Relaxed structures from a DFT study of the gas-phase ligand exchange AlH(CH3)2 + SiH2I2 → AlH(CH3)I + SiH2ICH3

They can include metastable forms and fragments. Learned potentials proposed many of the starting structures.

The reactants' complex (1 Al, 2 C, 9 H, 2 I and 1 Si atoms, singlet), relaxed in ωB97X-D3(BJ):
15
pbc="F F F"
Al 0.217 -0.028 0.785
C 1.948 -0.818 0.318
H 2.321 -1.451 1.144
H 2.717 -0.048 0.134
H 1.893 -1.459 -0.577
C 0.119 1.528 1.973
H 0.282 1.225 3.023
H 0.892 2.28 1.738
H -0.862 2.029 1.932
H -1.099 -0.925 0.602
I -0.338 1.317 -1.706
Si -1.916 -0.473 -2.227
H -2.495 -0.106 -3.534
H -2.925 -0.517 -1.157
I -0.753 -2.553 -2.45
